Relaxed surfaces of Sr2HgSn2Mg (P3m1)

Miller indices refer to the conventional cell with roughly a = 4.9 Å, c = 8.2 Å. A slab's termination, or an adsorbate's site, needn't be the most stable one. Unless it was free, the lattice is the bulk crystal's, which may come from another functional.

A (0001) slab (2 Hg, 2 Mg, 4 Sn and 4 Sr atoms), relaxed in r2SCAN+rVV10 with the first 4 atoms held:
12
Lattice="4.9497 0 0 -2.4748 4.2865 0 0 0 30.1199" pbc="T T F"
Sn 2.475 1.429 13.54
Hg 0 2.858 14.231
Sr 0 0 15.889
Sn 0 2.858 17.731
Sr 0 0 7.736
Sn 0 2.858 9.454
Mg 2.475 1.429 10.137
Sr 0 0 11.915
Mg 2.475 1.429 18.36
Sr 0 0 20.1
Sn 2.475 1.429 21.686
Hg 0 2.858 21.942

A (0001) slab (2 Hg, 2 Mg, 4 Sn and 4 Sr atoms), relaxed in r2SCAN+rVV10 with the first 4 atoms held:
12
Lattice="4.9497 0 0 -2.4748 4.2865 0 0 0 29.9918" pbc="T T F"
Sn 0 2.858 13.562
Mg 2.475 1.429 14.103
Sr 0 0 15.889
Sn 2.475 1.429 17.56
Sr 0 0 7.71
Sn 2.475 1.429 9.344
Hg 0 2.858 10.171
Sr 0 0 11.736
Hg 0 2.858 18.383
Sr 0 0 19.955
Sn 0 2.858 21.601
Mg 2.475 1.429 22.122

A (01-12) slab (5 Hg, 5 Mg, 10 Sn and 10 Sr atoms), relaxed in r2SCAN+rVV10 with the first 8 atoms held:
30
Lattice="4.9497 0 0 0 11.8555 0 0 0 28.7298" pbc="T T F"
Sn 2.475 6.353 12.147
Hg 2.475 8.897 13.622
Sn 0 2.559 14.051
Sr 0 6.232 14.343
Sr 2.475 0.253 14.397
Mg 2.475 3.965 14.647
Sn 0 9.453 15.108
Hg 0 0.141 16.582
Hg 2.475 1.851 8.215
Sr 2.475 5.595 8.226
Sn 0 7.958 8.208
Sr 0 11.605 8.305
Mg 2.475 9.064 9.024
Sn 0 3.19 9.195
Hg 0 5.889 10.531
Sn 2.475 11.323 10.98
Sr 2.475 3.196 11.437
Sr 0 9.054 11.522
Mg 0 0.929 11.55
Sn 2.475 5.651 17.003
Sr 2.475 9.053 17.221
Sr 0 3.271 17.291
Sn 2.475 0.598 18.104
Mg 0 6.543 18.249
Hg 2.475 3.217 19.559
Sn 0 8.887 20.017
Sr 0 0.805 20.294
Mg 2.475 10.169 20.267
Sn 0 4.236 20.613
Sr 2.475 6.48 20.749

A (10-12) slab (5 Hg, 5 Mg, 10 Sn and 10 Sr atoms), relaxed in r2SCAN+rVV10 with the first 8 atoms held:
30
Lattice="4.9497 0 0 0 11.8555 0 0 0 28.6211" pbc="T T F"
Mg 2.475 11.145 12.039
Sn 2.475 8.705 13.622
Hg 0 3.188 14.051
Sr 2.475 5.366 14.263
Sr 0 11.345 14.317
Sn 2.475 1.677 14.539
Mg 0 8.045 15
Sn 0 5.605 16.582
Sr 0 5.767 7.806
Sn 2.475 3.401 7.989
Sr 2.475 11.728 8.332
Sn 2.475 8.067 8.351
Hg 0 9.493 8.631
Mg 0 2.531 9.082
Hg 2.475 5.818 10.306
Sn 0 11.84 10.661
Sr 2.475 2.518 11.373
Sr 0 8.155 11.419
Sn 0 4.731 11.463
Hg 2.475 0.204 17.145
Sr 0 2.369 17.136
Sr 2.475 8.346 17.165
Sn 0 10.598 17.732
Mg 2.475 5.04 18.067
Sn 2.475 2.421 19.545
Hg 0 8.258 19.563
Mg 0 1.163 20.309
Sr 2.475 10.618 20.265
Sn 2.475 7.121 20.429
Sr 0 4.898 20.454

A (10-11) slab (4 Hg, 4 Mg, 8 Sn and 8 Sr atoms), relaxed in r2SCAN+rVV10 with the first 10 atoms held:
24
Lattice="4.9497 0 0 2.4748 9.2428 0 0 0 30.43" pbc="T T F"
Hg 2.475 8.727 11.995
Sn 4.95 7.452 12.94
Sr 2.475 5.309 13.431
Sn 4.95 2.585 13.618
Mg 2.475 2.402 15.135
Sr 2.475 8.87 15.295
Hg 4.95 6.739 15.793
Sn 2.475 5.464 16.738
Sr 4.95 3.321 17.229
Sn 2.475 0.597 17.416
Sr 4.95 3.365 7.894
Hg 2.475 1.381 8.267
Sn 4.95 0.196 9.16
Sr 4.95 7.233 9.515
Sn 2.475 4.68 9.762
Mg 4.95 4.38 11.316
Sr 2.474 1.615 11.51
Sr 4.949 6.856 18.941
Mg 4.949 0.3 18.979
Hg 2.476 4.609 19.625
Sn 4.951 3.602 20.759
Sr 2.475 1.18 21.263
Sn 2.47 7.735 21.271
Mg 4.945 6.307 22.08
